Relaxed structures from a DFT study of CH2CHCH2 adsorbed on Ir(211)

They can include metastable forms and reference structures, such as a clean host or a free molecule. Learned potentials proposed many of the starting structures, and made any amorphous part.

A slab (C3H5Ir72), relaxed in rev-vdW-DF2 with the first 36 atoms held:
80
Lattice="10.5678 0 0 -2.1136 10.3543 0 0 0 25" pbc="T T F"
Ir 9.511 0.863 6
Ir 7.397 2.589 6
Ir 5.284 4.314 6
Ir 3.17 6.04 6
Ir 1.057 7.766 6
Ir -1.057 9.492 6
Ir 3.523 0 6.788
Ir 1.409 1.726 6.788
Ir -0.705 3.451 6.788
Ir 7.75 5.177 6.788
Ir 5.636 6.903 6.788
Ir 3.523 8.629 6.788
Ir 5.988 0.863 7.575
Ir 3.875 2.589 7.575
Ir 1.761 4.314 7.575
Ir -0.352 6.04 7.575
Ir 8.102 7.766 7.575
Ir 5.988 9.492 7.575
Ir 0 0 8.363
Ir 8.454 1.726 8.363
Ir 6.341 3.451 8.363
Ir 4.227 5.177 8.363
Ir 2.114 6.903 8.363
Ir 0 8.629 8.363
Ir 2.466 0.863 9.151
Ir 0.352 2.589 9.151
Ir 8.806 4.314 9.151
Ir 6.693 6.04 9.151
Ir 4.579 7.766 9.151
Ir 2.466 9.492 9.151
Ir 7.045 0 9.938
Ir 4.932 1.726 9.938
Ir 2.818 3.451 9.938
Ir 0.705 5.177 9.938
Ir -1.409 6.903 9.938
Ir 7.045 8.629 9.938
Ir 9.495 0.845 10.716
Ir 7.384 2.564 10.717
Ir 5.266 4.293 10.72
Ir 3.149 6.022 10.717
Ir 1.042 7.747 10.716
Ir -1.071 9.474 10.721
Ir 1.39 1.701 11.456
Ir 9.847 3.429 11.454
Ir 7.729 5.149 11.457
Ir 5.613 6.877 11.457
Ir 3.504 8.608 11.454
Ir 1.389 10.331 11.456
Ir 5.977 0.887 12.283
Ir 3.883 2.598 12.28
Ir 1.788 4.308 12.283
Ir -0.344 6.046 12.255
Ir 8.108 7.773 12.253
Ir 5.992 9.501 12.255
Ir 10.564 -0.001 13.148
Ir 8.462 1.73 13.147
Ir 6.346 3.455 13.125
Ir 4.23 5.184 13.125
Ir 2.116 6.911 13.147
Ir 0 8.625 13.148
Ir 2.447 0.84 13.767
Ir 0.332 2.575 13.777
Ir 8.793 4.303 13.774
Ir 6.688 6.035 13.775
Ir 4.571 7.75 13.774
Ir 2.456 9.469 13.777
Ir 0.624 5.121 14.495
Ir 9.1 6.828 14.501
Ir 6.984 8.557 14.501
Ir 4.893 10.264 14.495
Ir 4.904 1.637 14.555
Ir 2.737 3.407 14.555
H 6.052 3.252 16.389
H 4.091 4.853 16.389
C 5.373 2.395 16.467
C 3.387 4.016 16.466
C 3.962 2.693 16.597
H 3.328 1.917 17.034
H 5.755 1.585 17.096
H 2.518 4.228 17.095

A slab (C3H5Ir72), relaxed in rev-vdW-DF2 with the first 36 atoms held:
80
Lattice="10.5678 0 0 -2.1136 10.3543 0 0 0 25" pbc="T T F"
Ir 9.511 0.863 6
Ir 7.397 2.589 6
Ir 5.284 4.314 6
Ir 3.17 6.04 6
Ir 1.057 7.766 6
Ir -1.057 9.492 6
Ir 3.523 0 6.788
Ir 1.409 1.726 6.788
Ir -0.705 3.451 6.788
Ir 7.75 5.177 6.788
Ir 5.636 6.903 6.788
Ir 3.523 8.629 6.788
Ir 5.988 0.863 7.575
Ir 3.875 2.589 7.575
Ir 1.761 4.314 7.575
Ir -0.352 6.04 7.575
Ir 8.102 7.766 7.575
Ir 5.988 9.492 7.575
Ir 0 0 8.363
Ir 8.454 1.726 8.363
Ir 6.341 3.451 8.363
Ir 4.227 5.177 8.363
Ir 2.114 6.903 8.363
Ir 0 8.629 8.363
Ir 2.466 0.863 9.151
Ir 0.352 2.589 9.151
Ir 8.806 4.314 9.151
Ir 6.693 6.04 9.151
Ir 4.579 7.766 9.151
Ir 2.466 9.492 9.151
Ir 7.045 0 9.938
Ir 4.932 1.726 9.938
Ir 2.818 3.451 9.938
Ir 0.705 5.177 9.938
Ir -1.409 6.903 9.938
Ir 7.045 8.629 9.938
Ir 9.495 0.84 10.719
Ir 7.378 2.572 10.714
Ir 5.27 4.296 10.717
Ir 3.157 6.022 10.72
Ir 1.042 7.747 10.719
Ir -1.069 9.466 10.72
Ir 1.39 1.699 11.456
Ir 9.84 3.423 11.456
Ir 7.731 5.158 11.457
Ir 5.619 6.878 11.458
Ir 3.507 8.606 11.457
Ir 1.393 10.329 11.456
Ir 6.006 0.871 12.265
Ir 3.883 2.591 12.256
Ir 1.769 4.323 12.253
Ir -0.351 6.054 12.263
Ir 8.084 7.787 12.286
Ir 5.998 9.5 12.275
Ir 0.005 0.006 13.128
Ir 8.452 1.725 13.129
Ir 6.344 3.45 13.147
Ir 2.12 6.905 13.147
Ir 4.228 5.177 13.152
Ir 0.005 8.633 13.151
Ir 2.449 0.851 13.775
Ir 0.347 2.58 13.775
Ir 8.799 4.292 13.775
Ir 6.681 6.008 13.774
Ir 4.576 7.744 13.775
Ir 2.458 9.482 13.778
Ir 4.852 1.665 14.498
Ir 2.76 3.377 14.501
Ir 0.646 5.102 14.501
Ir 9.12 6.802 14.495
Ir 4.853 10.274 14.546
Ir 7.039 8.57 14.577
H 9.774 0.297 16.274
C 6.83 9.952 16.415
C 7.611 0.192 16.525
C 7.148 8.593 16.721
H 7.61 1.265 16.756
H 8.165 8.374 17.057
H 6.375 7.952 17.156
H 4.79 9.984 17.153
